Relaxed structures: Im-3m Cr(100) on P-3m1 Ni2In3(01-11)

3 cells of Cr(100) on 1 of Ni2In3(01-11), with [011] along [2-1-10]; the film is strained by +4.9% and +3.6% in the plane and −4.7% along its normal. The learned potential PET-MAD placed the film on the substrate, for up to three pairs of terminations. DFT then relaxed up to 6 Å on each side of the interface, with the rest of the substrate held and the rest of the film rigid, and the same atoms of each slab alone.

The interface (24 Cr, 12 In and 8 Ni atoms), relaxed in r2SCAN+rVV10:
44
Lattice="4.3771 0 0 2.1885 6.4868 0 0 0 35.84" pbc="T T F"
In 4.379 2.963 6.762
Ni 2.191 1.465 7.242
In 4.38 0.024 7.395
Ni 4.38 5.314 8.194
In 2.19 3.695 8.589
In 2.188 0.904 9.759
Ni 2.19 5.788 10.118
In 4.379 4.416 10.677
Ni 2.191 3.076 11.296
In 4.377 1.442 11.64
In 2.195 5.189 12.804
Ni 4.386 3.56 13.156
In 2.194 2.159 13.722
Ni 4.38 0.832 14.338
In 4.381 5.709 14.77
In 4.387 2.993 15.773
Ni 2.2 1.306 16.197
In 4.389 0.236 17.033
In 2.198 3.483 17.528
Ni 4.387 5.223 17.607
Cr 2.199 0.963 19.067
Cr 4.389 3.189 19.212
Cr 2.201 5.373 19.338
Cr 4.39 1.012 20.599
Cr 2.201 3.144 20.591
Cr 4.39 5.334 20.595
Cr 2.202 0.995 22.078
Cr 4.391 3.156 22.096
Cr 2.202 5.322 22.122
Cr 2.203 3.155 23.547
Cr 4.391 5.319 23.549
Cr 4.391 0.996 23.554
Cr 2.203 0.993 25.048
Cr 4.391 3.155 25.048
Cr 2.203 5.318 25.048
Cr 4.391 0.993 26.454
Cr 2.203 3.155 26.454
Cr 4.391 5.318 26.454
Cr 2.203 0.993 27.86
Cr 4.391 3.155 27.86
Cr 2.203 5.318 27.86
Cr 4.391 0.993 29.267
Cr 2.203 3.155 29.267
Cr 4.391 5.318 29.267

The slab of P-3m1 Ni2In3(01-11) alone (12 In and 8 Ni atoms), relaxed in r2SCAN+rVV10:
20
Lattice="4.3771 0 0 2.1885 6.4868 0 0 0 24" pbc="T T F"
In 4.379 2.963 6.542
Ni 2.191 1.465 7.022
In 4.38 0.024 7.175
Ni 4.38 5.314 7.974
In 2.19 3.695 8.369
In 2.188 0.904 9.539
Ni 2.19 5.788 9.898
In 4.379 4.416 10.457
Ni 2.191 3.076 11.076
In 4.377 1.442 11.42
In 2.193 5.201 12.569
Ni 4.385 3.564 12.923
In 2.191 2.22 13.558
Ni 4.374 0.866 14.104
In 4.376 5.748 14.473
In 4.381 2.956 15.632
Ni 2.194 1.347 16.037
In 4.382 0.156 16.837
Ni 4.381 5.211 16.984
In 2.191 3.681 17.416

The strained slab of Im-3m Cr(100) alone (24 Cr atoms), relaxed in r2SCAN+rVV10:
24
Lattice="4.3771 0 0 2.1885 6.4868 0 0 0 23.04" pbc="T T F"
Cr 2.207 0.988 6.362
Cr 4.395 3.15 6.362
Cr 2.207 5.313 6.362
Cr 4.396 0.988 7.79
Cr 2.207 3.15 7.79
Cr 4.396 5.313 7.79
Cr 2.207 0.988 9.279
Cr 4.395 3.15 9.279
Cr 2.207 5.313 9.279
Cr 4.395 0.988 10.737
Cr 2.207 3.15 10.737
Cr 4.395 5.313 10.737
Cr 2.207 0.988 12.223
Cr 4.396 3.15 12.223
Cr 2.207 5.313 12.223
Cr 4.396 0.988 13.629
Cr 2.207 3.15 13.629
Cr 4.396 5.313 13.629
Cr 2.207 0.988 15.036
Cr 4.396 3.15 15.036
Cr 2.207 5.313 15.036
Cr 4.396 0.988 16.442
Cr 2.207 3.15 16.442
Cr 4.396 5.313 16.442
